Relaxed structures from a DFT study of the gas-phase ligand exchange WOCl4 + AlH(CH3)2 → WH(O)Cl3 + Al(CH3)2Cl

They can include metastable forms and fragments. Learned potentials proposed many of the starting structures.

The products' complex (1 Al, 2 C, 4 Cl, 7 H, 1 O and 1 W atoms, singlet), relaxed in ωB97X-D3(BJ):
16
pbc="F F F"
W -2.62 0.382 -0.075
Cl -3.535 2.331 -0.649
Cl -2.313 0.33 2.189
Cl -0.987 -1.466 -0.1
Cl -0.348 1.786 -0.003
O -3.886 -0.662 -0.369
Al 0.899 -0.086 0.036
C 1.793 -0.29 -1.674
H 1.096 -0.14 -2.515
H 2.237 -1.293 -1.783
H 2.61 0.443 -1.788
C 1.629 -0.361 1.811
H 0.856 -0.242 2.587
H 2.433 0.364 2.029
H 2.062 -1.37 1.92
H -1.925 0.274 -1.616

An intermediate (1 Al, 2 C, 4 Cl, 7 H, 1 O and 1 W atoms, singlet), relaxed in ωB97X-D3(BJ):
16
pbc="F F F"
W 2.113 0.73 -0.418
Cl 3.735 -0.059 0.896
Cl -0.063 1.119 -1.682
Cl 3.068 1.855 -2.128
Cl 2.14 -1.308 -1.66
O 1.652 2.007 0.58
Al -0.858 -0.12 0.017
C -1.381 -1.891 -0.56
H -0.775 -2.236 -1.411
H -2.441 -1.9 -0.865
H -1.271 -2.625 0.255
C -1.586 1.002 1.417
H -1.046 1.958 1.49
H -2.651 1.225 1.236
H -1.523 0.502 2.398
H 0.885 -0.259 0.435

An intermediate (1 Al, 2 C, 4 Cl, 7 H, 1 O and 1 W atoms, singlet), relaxed in ωB97X-V:
16
pbc="F F F"
W 2.146 0.726 -0.422
Cl 3.811 -0.038 0.859
Cl -0.077 1.124 -1.68
Cl 3.043 1.891 -2.147
Cl 2.187 -1.31 -1.686
O 1.685 1.987 0.596
Al -0.892 -0.114 0.013
C -1.393 -1.9 -0.545
H -0.729 -2.282 -1.337
H -2.428 -1.909 -0.932
H -1.358 -2.609 0.301
C -1.607 1.002 1.428
H -1.016 1.922 1.564
H -2.646 1.301 1.202
H -1.629 0.465 2.393
H 0.903 -0.257 0.394
